Relaxed structures: amorphous SiO2/HfO2 with an oxide layer of 75% V and 25% Ra

Each slab has the added oxide between SiO2 below and HfO2 above. Learned potentials melted, quenched and relaxed it. DFT then relaxed only its middle, for up to 12 steps.

A slab (Hf24O113Ra2Si24V6), relaxed in r2SCAN:
169
Lattice="10.5 0 0 0 10.5 0 0 0 30" pbc="T T F"
O 9.98 6.447 5.13
O 8.835 9.25 5.151
O 1.002 4.284 5.476
O 8.344 1.584 5.558
Si 9.176 7.733 5.769
O 4.013 0.08 5.932
O 3.7 4.014 5.894
O 8.813 4.104 5.872
O 5.351 8.254 5.925
O 2.123 1.965 5.997
Si 10.143 5.045 5.971
O 7.734 7.048 5.961
Si 8.335 0.041 6.08
O 6.27 3.27 6.142
Si 2.203 3.553 6.302
Si 7.845 2.907 6.393
O 1.362 9.98 6.356
O 6.756 10.362 6.419
O 5.545 5.747 6.512
Si 5.262 9.753 6.548
Si 2.582 0.539 6.584
Si 6.294 7.138 6.642
Si 5.084 4.227 6.71
O 10.095 8.07 7.066
O 9.394 0.018 7.335
Si 0.196 9.522 7.421
O 10.331 5.324 7.573
O 1.98 3.914 7.89
O 7.871 2.614 8.008
O 4.989 9.603 8.135
O 2.798 0.661 8.184
O 6.611 7.559 8.189
O 4.756 4.007 8.28
Si 0.583 4.335 8.62
O 10.26 2.956 8.793
O 0.914 9.46 8.87
Si 5.802 8.624 9.155
Si 8.791 2.672 9.428
Si 2.11 10.381 9.46
Si 4.434 3.737 9.797
O 6.746 9.64 9.974
O 2.93 3.25 10.134
O 0.759 4.992 10.051
O 8.275 1.343 10.169
O 4.842 7.791 10.166
O 5.384 2.519 10.3
O 1.528 1.012 10.437
O 3.029 9.491 10.433
O 9.075 3.724 10.779
O 4.734 5.013 10.751
Si 7.425 0.218 10.963
Si 2.272 2.219 11.189
Si 3.606 8.177 11.174
Si 0.076 4.225 11.321
O 2.42 7.066 11.357
O 8.533 9.845 11.77
Si 5.161 2.067 11.852
O 1.004 2.986 11.87
O 6.299 0.906 11.98
O 3.564 1.659 12.06
Si 4.636 4.92 12.378
O 0.385 5.396 12.438
Si 1.877 6.149 12.614
O 4.194 8.423 12.677
O 5.297 3.448 12.758
O 3.057 5.006 12.816
O 5.449 6.15 13.018
O 6.728 8.463 13.021
Si 8.267 8.889 13.039
O 9.146 7.496 13.12
Si 5.393 7.707 13.538
O 8.231 4.659 13.749
O 1.677 7.05 13.918
V 8.935 6.168 14.3
O 8.646 9.862 14.284
O 7.028 2.281 14.867
V 7.213 3.85 15.051
O 5.342 7.783 15.147
O 5.662 4.67 15.329
O 7.746 6.745 15.266
O 10.167 5.649 15.437
Hf 1.388 7.106 15.872
O 10.122 8.251 15.867
V 9.125 9.588 15.939
O 2.991 5.791 16.015
O 3.928 0.248 16.322
O 8.156 3.993 16.485
V 4.387 4.958 16.533
O 9.881 0.422 16.579
O 2.137 8.815 16.561
O 7.635 9.301 16.799
Hf 6.419 7.667 16.89
O 3.941 3.476 16.998
Ra 1.538 2.11 17.23
V 3.438 9.636 17.368
Hf 9.448 5.247 17.566
O 0.653 6.32 17.638
O 4.666 8.435 17.699
O 5.235 5.956 17.752
O 7.974 6.597 17.814
Ra 7.85 1.556 18.126
O 9.964 3.562 18.614
O 2.999 0.211 18.759
O 5.789 0.242 19.018
O 5.915 3.001 19.158
O 2.675 5.744 19.235
O 6.554 8.061 19.17
O 2.834 2.883 19.301
O 2.576 8.213 19.3
O 9.669 8.237 19.321
Hf 4.278 6.963 19.428
Hf 4.422 1.667 19.6
O 9.506 5.822 19.624
Hf 0.943 6.881 19.646
V 8.049 7.121 19.718
O 7.205 5.801 20.347
O 0.861 0.148 20.472
O 8.029 0.067 20.54
Hf 6.167 9.639 20.618
Hf 9.932 3.996 20.707
Hf 2.74 4.254 20.712
O 4.597 5.394 20.703
Hf 2.576 9.663 20.728
Hf 6.188 4.09 20.772
Hf 9.738 9.594 20.816
O 0.984 5.393 20.994
O 4.339 0.245 21.071
O 8.064 3.193 21.138
O 4.563 8.18 21.066
O 0.982 2.917 21.241
O 8.028 8.078 21.239
O 4.492 2.901 21.289
O 0.979 8.194 21.281
O 2.735 4.095 22.874
O 6.24 4.1 22.876
O 9.736 4.097 22.87
O 2.75 9.349 22.881
O 9.741 9.346 22.883
O 6.246 9.351 22.886
O 2.741 1.573 23.071
O 6.242 1.576 23.077
O 9.742 1.572 23.065
O 2.741 6.826 23.068
O 6.241 6.827 23.076
O 9.741 6.825 23.069
Hf 0.99 2.69 23.355
Hf 4.49 2.691 23.362
Hf 7.993 2.691 23.358
Hf 0.992 7.941 23.363
Hf 4.493 7.943 23.368
Hf 7.993 7.945 23.369
Hf 2.743 0.107 24.463
Hf 6.243 0.109 24.467
Hf 9.743 0.109 24.461
Hf 2.738 5.356 24.455
Hf 6.24 5.356 24.46
Hf 9.739 5.355 24.453
O 0.988 4.066 24.824
O 4.489 4.066 24.829
O 7.99 4.067 24.827
O 0.995 9.317 24.832
O 4.493 9.319 24.837
O 7.993 9.318 24.84
O 0.989 1.259 24.886
O 4.489 1.258 24.891
O 7.996 1.26 24.888
O 0.99 6.505 24.884
O 4.487 6.505 24.891
O 7.992 6.506 24.888

A slab (Hf24O113Ra2Si24V6), relaxed in r2SCAN:
169
Lattice="10.5 0 0 0 10.5 0 0 0 30" pbc="T T F"
O 6.786 10.088 5.217
O 1.712 0.873 5.346
O 9.535 0.22 5.422
O 4.285 0.281 5.41
O 4.627 8.132 5.476
O 4.343 5.45 5.724
O 7.779 2.079 5.777
O 3.583 2.873 5.769
O 2.183 6.984 5.792
Si 5.308 9.598 5.828
Si 8.001 0.454 5.955
Si 3.167 1.306 5.978
O 9.868 6.897 6.101
Si 0.483 0.132 6.157
Si 3.774 6.914 6.188
O 8.024 4.979 6.368
O 0.832 9.074 6.431
Si 4.42 4.039 6.552
Si 0.841 7.464 6.58
Si 7.532 3.424 6.7
O 5.934 3.531 6.759
Si 8.569 6.41 6.991
O 7.524 7.674 7.233
O 5.565 9.463 7.425
O 7.997 10.326 7.484
O 0.487 0.898 7.604
O 3.092 1.121 7.583
O 3.866 6.94 7.833
Si 7.041 9.083 7.986
O 8.294 2.97 8.052
O 3.903 4.361 8.066
O 1.005 6.893 8.104
Si 1.804 0.98 8.549
O 9.058 6.115 8.501
Si 3.947 5.738 8.939
Si 10.428 6.561 9.251
O 2.005 10.151 9.466
O 1.652 2.221 9.571
O 6.99 9.001 9.574
Si 8.185 2.76 9.664
O 5.211 5.956 9.945
O 9.297 1.624 9.986
O 2.741 5.648 9.978
O 10.423 7.941 10.099
O 4.477 9.666 10.217
O 0.276 5.338 10.272
O 6.79 2.204 10.368
O 8.451 4.172 10.41
Si 2.998 10.022 10.747
Si 5.934 9.262 10.78
Si 1.69 5.157 11.079
Si 1.782 2.106 11.193
O 9.283 9.871 11.392
O 2.973 1.004 11.479
Si 9.522 0.97 11.457
Si 5.495 6.335 11.511
Si 9.72 8.334 11.507
O 1.96 3.659 11.646
O 8.628 7.142 11.646
O 5.876 7.893 11.609
V 8.383 5.351 11.734
O 2.522 8.785 11.666
O 6.422 10.444 11.732
O 0.495 1.428 11.916
Si 6.816 1.502 11.861
O 6.663 5.356 12.045
O 1.661 6.236 12.263
O 8.352 1.569 12.4
O 4.298 6.147 12.608
Si 1.748 7.794 12.69
O 0.218 8.292 12.795
O 5.873 2.158 12.985
O 9.12 4.796 13.004
O 2.558 7.837 14.094
V 4.072 6.898 14.221
O 5.233 7.918 14.534
Si 5.773 1.977 14.6
O 6.358 5.307 14.748
O 5.454 0.433 15.043
O 4.565 2.985 15.117
O 0.206 3.045 15.197
O 7.034 2.61 15.379
O 3.879 5.736 15.543
V 5.247 4.606 15.679
O 7.92 9.756 15.893
V 6.449 10.122 16.423
Ra 8.214 6.787 16.613
V 10.441 3.09 16.762
O 8.658 4.082 16.857
Ra 3.287 1.264 17.041
O 8.907 1.62 17.047
V 7.708 2.683 17.102
O 5.871 4.631 17.244
O 5.922 8.705 17.199
O 0.757 4.516 17.323
O 6.304 1.123 17.405
O 0.841 1.663 17.374
O 7.313 2.965 18.954
O 9.892 6.695 18.966
O 4.775 2.985 19.148
O 4.696 6.561 19.118
O 7.182 6.579 19.056
O 1.959 10.05 19.101
O 4.647 10.143 19.098
O 2.025 3.032 19.241
O 9.988 3.069 19.16
O 1.899 6.624 19.206
O 9.969 9.996 19.157
O 7.173 10.01 19.297
Hf 0.611 1.29 19.447
Hf 0.703 4.829 19.384
Hf 5.804 4.849 19.413
Hf 5.83 8.337 19.436
Hf 5.909 1.248 19.557
Hf 0.626 8.316 19.57
Hf 8.526 6.57 20.617
Hf 3.331 3.048 20.713
Hf 8.597 3.085 20.661
Hf 3.285 6.561 20.662
Hf 8.581 10.035 20.694
Hf 3.266 10.081 20.677
O 9.68 4.877 20.823
O 9.648 1.31 20.907
O 4.424 4.815 20.889
O 4.399 8.338 20.877
O 4.426 1.283 20.99
O 7.134 4.758 21.009
O 9.683 8.265 20.99
O 1.877 1.263 21.12
O 7.163 1.391 21.129
O 1.911 4.825 21.112
O 7.117 8.227 21.099
O 1.885 8.347 21.15
O 3.037 3.06 22.799
O 8.288 3.056 22.795
O 3.037 6.559 22.798
O 8.286 6.555 22.796
O 3.037 10.057 22.798
O 8.286 10.055 22.796
O 0.508 3.056 22.994
O 5.759 3.055 22.993
O 0.509 6.558 22.993
O 5.758 6.555 22.991
O 0.509 10.058 22.994
O 5.758 10.056 22.991
Hf 1.621 1.307 23.282
Hf 6.871 1.306 23.278
Hf 1.622 4.809 23.282
Hf 6.872 4.806 23.278
Hf 1.623 8.308 23.281
Hf 6.871 8.306 23.279
Hf 4.286 3.056 24.383
Hf 9.534 3.055 24.382
Hf 4.285 6.555 24.382
Hf 9.534 6.555 24.381
Hf 4.285 10.055 24.383
Hf 9.535 10.055 24.383
O 0.179 1.305 24.806
O 2.988 1.309 24.756
O 5.43 1.305 24.804
O 8.237 1.308 24.753
O 0.178 4.806 24.804
O 2.988 4.812 24.758
O 5.43 4.805 24.804
O 8.238 4.807 24.754
O 0.179 8.306 24.806
O 2.988 8.309 24.757
O 5.431 8.305 24.802
O 8.237 8.306 24.754

A slab (Hf24O113Ra2Si24V6), relaxed in r2SCAN:
169
Lattice="10.5 0 0 0 10.5 0 0 0 30" pbc="T T F"
O 10.209 9.089 5.266
O 5.078 9.391 5.331
O 7.659 10.104 5.257
O 9.969 1.146 5.354
O 5.818 1.536 5.371
O 4.571 6.675 5.447
O 2.568 8.235 5.467
O 1.618 2.688 5.617
Si 6.171 0 5.832
O 4.926 4.071 5.818
Si 9.177 10.267 5.787
O 2.42 5.132 5.858
Si 4.148 8.184 5.921
O 7.561 3.459 6.006
Si 1.2 8.951 5.981
O 1.77 10.483 5.992
Si 0.911 1.338 6.123
Si 6.017 2.934 6.211
Si 4.015 5.354 6.236
Si 1.333 4.062 6.451
O 10.188 4.301 6.458
Si 8.727 3.839 7.095
O 0.701 8.116 7.285
O 9.097 10.41 7.427
O 6.209 0.022 7.463
O 4.386 8.223 7.543
O 0.667 1.459 7.723
O 5.759 2.565 7.781
O 4.184 5.686 7.845
O 1.819 3.884 7.973
O 8.077 5.046 7.957
O 8.884 2.545 8.069
Si 9.695 1.157 8.313
Si 5.887 1.155 8.572
Si 4.749 7.035 8.604
O 6.361 6.863 8.814
Si 0.97 7.788 8.819
O 1.122 6.172 9.043
O 2.246 8.667 9.223
Si 7.477 5.802 9.31
Si 1.315 4.59 9.356
O 4.578 0.867 9.489
O 7.1 1.246 9.654
O 9.813 0.579 9.766
O 10.279 8.353 9.754
O 10.412 3.898 9.894
O 4.247 7.379 10.088
O 8.397 6.778 10.252
O 6.973 4.662 10.402
O 7.972 9.534 10.443
Si 8.34 0.643 10.49
O 2.379 4.275 10.551
Si 8.963 8.246 10.645
Si 2.996 8.299 10.611
Si 4.113 0.699 11.034
O 8.855 1.969 11.343
Si 9.903 3.208 11.302
O 3.49 9.726 11.274
O 3.099 1.887 11.456
O 2.124 7.531 11.657
Si 2.293 3.238 11.799
Si 7.392 4.267 11.93
O 5.314 0.765 12.1
O 0.754 2.808 12.081
O 9.007 4.317 12.081
O 9.212 8.478 12.269
O 6.734 2.885 12.472
O 7.685 0.261 12.789
Si 6.459 1.383 13.032
O 6.888 5.399 13.013
O 2.808 3.962 13.179
Si 8.428 9.399 13.362
Ra 2.692 8.106 13.949
O 7.36 8.399 14.098
O 9.436 9.888 14.508
O 6.077 1.45 14.591
V 6.275 5.391 14.641
O 5.17 6.767 14.715
O 5.019 9.435 14.787
O 5.447 4.014 14.933
V 2.307 4.053 14.898
O 0.776 3.675 15.029
V 6.03 8.275 15.211
O 2.501 5.701 15.599
O 3.111 2.706 15.706
O 1.243 9.332 15.813
O 7.405 5.668 15.876
V 10.09 9.22 16.041
Hf 5.061 2.203 16.116
O 9.511 7.599 16.337
O 3.899 8.082 16.912
O 6.559 8.349 16.878
O 4.45 0.506 16.961
O 9.74 10.228 17.284
O 4.604 4.038 17.424
Hf 2.606 6.707 17.401
Ra 1.588 1.113 17.521
Hf 8.206 6.66 17.534
O 6.368 2.146 17.676
Hf 4.852 9.393 18.017
O 1.924 4.851 18.245
O 1.23 7.84 18.151
O 9.219 5.299 18.566
V 3.668 4.322 18.732
O 3.877 6.202 18.943
O 6.764 10.27 18.924
O 6.791 6.252 19.037
O 3.19 9.94 19.06
V 6.651 1.573 19.232
O 3.047 2.741 19.166
O 8.805 7.908 19.168
O 7.95 2.628 19.553
O 0.195 2.493 19.651
Hf 0.582 4.481 19.806
Hf 0.362 8.249 19.818
O 4.974 8.367 20.127
O 5.247 1.661 20.194
O 4.59 4.364 20.324
O 9.83 9.966 20.332
O 0.032 6.421 20.424
Hf 7.942 9.433 20.388
Hf 8.439 5.92 20.47
Hf 5.451 6.277 20.453
Hf 3.499 9.509 20.925
Hf 9.283 2.229 20.981
Hf 3.657 2.66 21.085
O 9.45 4.208 21.108
O 1.993 8.246 21.105
O 7.64 0.808 21.231
O 2.004 4.134 21.202
O 6.901 4.88 21.221
O 7.288 7.679 21.249
O 2.7 0.886 21.319
O 0.308 2.624 22.854
O 5.558 2.627 22.858
O 0.313 6.127 22.856
O 5.561 6.125 22.857
O 0.311 9.629 22.857
O 5.561 9.628 22.858
O 2.836 2.626 23.056
O 8.087 2.625 23.053
O 2.84 6.125 23.054
O 8.089 6.126 23.051
O 2.839 9.626 23.054
O 8.088 9.626 23.06
Hf 1.726 0.875 23.339
Hf 6.976 0.876 23.343
Hf 1.726 4.376 23.34
Hf 6.975 4.375 23.34
Hf 1.728 7.875 23.34
Hf 6.977 7.875 23.342
Hf 4.311 2.625 24.445
Hf 9.563 2.624 24.441
Hf 4.313 6.124 24.444
Hf 9.562 6.124 24.441
Hf 4.313 9.626 24.443
Hf 9.565 9.624 24.445
O 0.361 0.876 24.813
O 5.609 0.877 24.816
O 0.358 4.375 24.811
O 5.609 4.374 24.814
O 0.36 7.877 24.812
O 5.61 7.874 24.814
O 3.168 0.876 24.867
O 8.419 0.877 24.869
O 3.167 4.376 24.869
O 8.417 4.376 24.864
O 3.169 7.876 24.866
O 8.419 7.873 24.868

A slab (Hf24O113Ra2Si24V6), relaxed in r2SCAN:
169
Lattice="10.5 0 0 0 10.5 0 0 0 31" pbc="T T F"
O 7.376 3.233 5.427
O 6.539 0.26 5.835
Si 7.037 1.801 6.212
O 9.09 5.178 6.327
O 6.461 5.6 6.381
Si 7.638 4.477 6.468
O 8.537 1.467 6.74
O 4.227 7.091 6.84
O 10.352 9.984 6.796
O 6.605 8.215 6.899
O 0.634 2.072 7.02
O 5.668 2.308 6.952
O 10.481 7.232 7.055
Si 6.073 9.755 7.051
Si 5.798 6.813 7.21
O 4.453 9.65 7.188
Si 9.944 0.983 7.326
O 2.06 8.692 7.322
O 3.15 3.108 7.417
O 0.946 4.693 7.428
Si 10.15 5.696 7.452
Si 0.469 8.68 7.572
Si 3.575 8.362 7.658
Si 1.544 3.213 7.758
O 7.687 3.846 7.966
Si 4.573 2.698 8.078
O 6.627 10.364 8.467
O 5.784 6.479 8.817
O 9.738 0.863 8.927
O 9.519 5.755 8.945
O 4.537 1.378 9.033
O 5.279 3.87 8.992
O 3.736 7.984 9.247
O 0.088 8.867 9.154
O 1.504 2.949 9.345
Si 6.876 3.673 9.35
Si 5.978 0.838 9.599
O 6.967 2.124 9.801
Si 4.88 7.056 10.005
Si 10.057 10.232 10.027
O 9.664 3.332 10.229
Si 9.161 4.879 10.243
O 7.537 4.699 10.408
Si 0.524 2.487 10.596
O 0.499 0.832 10.89
O 4.124 5.964 10.92
O 8.765 9.799 10.925
O 6.149 0.079 11.021
O 6.04 7.679 10.971
O 9.822 5.812 11.358
Si 7.477 10.175 11.896
O 0.876 3.148 12.054
Si 3.894 6.03 12.529
Si 6.553 7.445 12.506
O 2.623 7.025 12.719
O 7.965 0.883 12.855
Si 9.479 6.197 12.879
O 7.895 6.59 12.895
O 7.017 8.965 12.884
O 3.629 4.504 13.021
O 5.255 6.708 13.205
O 10.499 7.373 13.352
Si 0.233 3.503 13.523
O 3.102 1.797 13.673
O 9.783 4.81 13.666
Si 1.566 7.666 13.786
O 1.718 9.321 13.837
O 9.844 2.255 14.028
Si 3.084 3.392 14.086
Si 8.497 1.424 14.278
V 2.717 0.198 14.495
O 1.532 3.739 14.463
O 4.094 9.976 14.852
O 7.279 2.107 15.15
O 1.904 6.921 15.157
O 8.799 0.254 15.427
O 3.994 3.647 15.404
O 2.069 0.698 16.01
O 6.335 10.059 16.249
V 7.343 0.805 16.423
O 10.084 6.282 16.788
Hf 1.578 6.361 17.048
O 9.061 3.817 17.13
V 3.838 3.969 17.133
O 2.337 2.999 17.43
O 3.564 5.684 17.448
Ra 9.731 8.957 17.387
Ra 4.563 8.491 17.498
O 1.751 8.099 17.63
V 2.24 1.295 17.776
O 5.174 3.415 17.756
V 9.274 5.149 17.958
O 3.729 0.54 18.11
O 7.74 0.848 18.053
O 0.738 0.623 18.221
O 7.783 6.049 18.152
O 0.657 5.399 18.814
O 2.317 1.794 19.814
O 2.93 4.341 19.812
O 8.973 4.502 19.796
O 5.68 7.145 19.792
O 5.758 9.825 19.874
O 9.345 9.791 19.939
O 5.828 1.821 20.031
O 9.335 1.806 20.046
O 9.586 7.031 20.029
O 5.827 4.648 20.113
O 2.364 9.802 20.123
Hf 7.572 0.738 20.23
Hf 7.436 5.909 20.18
O 2.215 6.882 20.168
Hf 0.553 0.71 20.347
Hf 4.105 0.654 20.287
Hf 4.126 5.835 20.366
V 0.595 6.155 20.424
Hf 2.429 3.295 21.391
Hf 9.275 3.317 21.428
Hf 5.81 8.551 21.442
Hf 5.846 3.238 21.537
O 7.566 7.448 21.541
Hf 9.319 8.558 21.522
Hf 2.355 8.502 21.578
O 4.039 2.139 21.733
O 0.63 2.305 21.68
O 0.588 4.86 21.661
O 7.594 2.176 21.751
O 4.097 7.412 21.75
O 0.576 7.467 21.85
O 7.566 9.966 21.896
O 4.075 4.704 22.033
O 7.62 4.718 21.961
O 0.521 9.992 21.982
O 4.152 9.952 21.965
O 2.341 3.595 23.625
O 5.835 3.596 23.623
O 9.338 3.6 23.619
O 2.335 8.846 23.621
O 5.844 8.848 23.619
O 9.334 8.848 23.622
O 2.337 0.871 23.821
O 5.84 0.871 23.815
O 9.338 0.876 23.806
O 2.34 6.121 23.817
O 5.838 6.123 23.813
O 9.337 6.124 23.814
Hf 0.587 5.01 24.104
Hf 4.088 5.006 24.109
Hf 7.587 5.008 24.104
Hf 0.585 10.258 24.105
Hf 4.087 10.259 24.104
Hf 7.59 10.256 24.104
Hf 2.338 2.344 25.209
Hf 5.84 2.341 25.206
Hf 9.338 2.342 25.201
Hf 2.338 7.593 25.205
Hf 5.839 7.592 25.204
Hf 9.337 7.593 25.206
O 0.583 1.195 25.632
O 4.089 1.193 25.632
O 7.592 1.192 25.629
O 0.586 3.636 25.576
O 4.087 3.634 25.583
O 7.586 3.633 25.575
O 0.588 6.444 25.63
O 4.09 6.445 25.632
O 7.586 6.442 25.631
O 0.583 8.886 25.577
O 4.088 8.886 25.573
O 7.587 8.885 25.58

A slab (Hf24O113Ra2Si24V6), relaxed in r2SCAN:
169
Lattice="10.5 0 0 0 10.5 0 0 0 30" pbc="T T F"
O 6.931 1.698 5.125
O 7.755 9.486 5.349
O 6.355 4.455 5.355
O 8.863 3.273 5.474
O 6.727 7.056 5.624
O 9.401 7.14 5.712
Si 7.271 3.165 5.769
Si 6.895 0.259 5.927
O 5.298 10.439 5.929
O 0.881 2.665 5.962
O 4.234 6.1 6.039
Si 8.002 7.991 6.011
Si 5.842 5.8 6.17
O 1.516 6.285 6.178
O 3.029 1.208 6.547
Si 10.006 3.238 6.611
O 3.01 3.944 6.569
Si 10.464 6.344 6.718
Si 2.876 5.554 6.763
Si 2.219 2.569 6.881
Si 4.367 0.51 7.132
O 10.113 4.796 7.057
O 7.133 3.147 7.382
O 7.339 0.576 7.485
O 8.03 8.326 7.596
O 6.109 5.636 7.757
O 9.803 2.257 7.93
O 5.075 1.674 8.035
O 10.271 7.116 8.142
O 4.183 9.731 8.095
Si 6.678 1.872 8.252
O 2.779 5.827 8.363
O 1.797 2.549 8.461
Si 8.895 7.682 8.8
Si 6.213 6.51 9.117
O 5.801 8.068 9.094
Si 0.336 2.219 9.17
O 7.841 6.574 9.456
Si 4.951 9.363 9.472
O 7.188 2.361 9.723
O 9.267 8.947 9.695
Si 3.352 5.709 9.907
O 0 0.852 10.038
O 0.1 3.556 10.04
O 4.986 5.863 10.008
O 5.873 10.464 10.246
O 3.789 9.13 10.525
O 2.495 6.918 10.556
O 1.14 9.188 10.726
Si 10.182 9.853 10.659
O 2.998 4.433 10.884
Si 2.489 8.431 11.058
Si 7.442 2.841 11.266
Si 10.18 3.715 11.587
O 7.143 4.448 11.557
O 8.976 2.647 11.797
Si 5.949 0.299 11.868
O 9.598 5.191 11.933
O 6.599 1.763 12.115
O 7.892 7.19 12.111
O 9.371 9.621 12.069
O 1.028 3.45 12.433
Si 2.455 4.226 12.424
Si 8.074 5.572 12.375
O 4.495 0.39 12.54
O 6.817 9.594 12.542
O 2.661 8.439 12.688
Si 8.152 8.703 12.718
O 2.135 5.769 12.939
O 0.154 7.437 13.529
O 3.382 3.732 13.598
V 1.858 7.258 13.639
O 2.062 0.671 13.812
O 7.828 5.355 13.966
V 3.644 0.5 14.111
O 8.452 8.45 14.326
Si 9.91 8.011 14.907
O 4.083 9.409 14.874
O 4.113 1.777 15.098
O 2.373 7.363 15.206
O 0.193 9.398 15.241
O 5.73 4 15.375
V 7.268 4.663 15.528
Hf 3.652 3.822 15.653
O 8.284 3.562 16.108
O 10.18 6.922 16.056
O 1.836 4.862 16.302
V 4.292 9.006 16.538
O 5.535 7.918 16.671
O 2.419 0.034 16.835
O 4.207 5.608 16.788
V 0.763 10.045 16.766
O 7.006 5.864 16.852
Hf 1.552 6.653 16.972
O 10.186 0.665 17.189
O 3.439 2.901 17.334
O 5 10.369 17.263
O 3.093 8.073 17.57
V 5.5 5.936 17.785
O 0.515 8.642 17.796
Ra 7.517 9.245 18.104
Hf 3.629 1.222 18.211
Ra 10.421 3.175 18.218
O 5.609 4.587 18.821
O 1.908 1.376 19.183
O 1.639 6.61 19.169
O 5.069 6.996 19.198
O 8.272 1.679 19.292
O 5.263 1.79 19.346
O 8.318 4.41 19.26
O 8.855 7.059 19.381
Hf 6.901 3.097 19.723
Hf 3.287 8.135 19.663
O 4.1 9.919 19.74
Hf 10.488 8.074 19.768
O 9.604 9.771 19.979
O 1.703 9.141 20.46
O 6.891 9.927 20.624
O 0.062 4.518 20.713
O 3.455 4.635 20.831
Hf 8.595 5.652 20.825
Hf 8.563 0.611 20.948
Hf 5.278 0.534 20.991
Hf 1.655 0.604 20.97
Hf 1.686 5.483 21.038
Hf 5.219 5.684 20.987
O 6.762 4.397 21.239
O 10.431 1.514 21.444
O 3.5 7.143 21.402
O 3.405 1.43 21.519
O 6.867 1.851 21.48
O 6.905 6.872 21.451
O 0.011 6.994 21.474
O 1.672 0.52 23.112
O 5.175 0.521 23.111
O 8.67 0.515 23.109
O 1.667 5.769 23.11
O 5.173 5.772 23.107
O 8.676 5.764 23.108
O 1.673 3.046 23.3
O 5.172 3.047 23.298
O 8.672 3.041 23.304
O 1.673 8.296 23.301
O 5.172 8.297 23.299
O 8.674 8.292 23.301
Hf 3.422 1.93 23.593
Hf 6.921 1.928 23.594
Hf 10.423 1.927 23.593
Hf 3.421 7.181 23.59
Hf 6.921 7.179 23.589
Hf 10.422 7.176 23.594
Hf 1.672 4.513 24.692
Hf 5.173 4.514 24.689
Hf 8.672 4.512 24.692
Hf 1.673 9.763 24.693
Hf 5.173 9.764 24.692
Hf 8.672 9.761 24.692
O 3.423 0.555 25.064
O 6.923 0.554 25.068
O 10.42 0.552 25.064
O 3.423 3.364 25.118
O 6.919 3.365 25.119
O 10.424 3.362 25.119
O 3.421 5.805 25.06
O 6.922 5.806 25.06
O 10.42 5.803 25.069
O 3.423 8.613 25.12
O 6.921 8.613 25.115
O 10.423 8.612 25.12
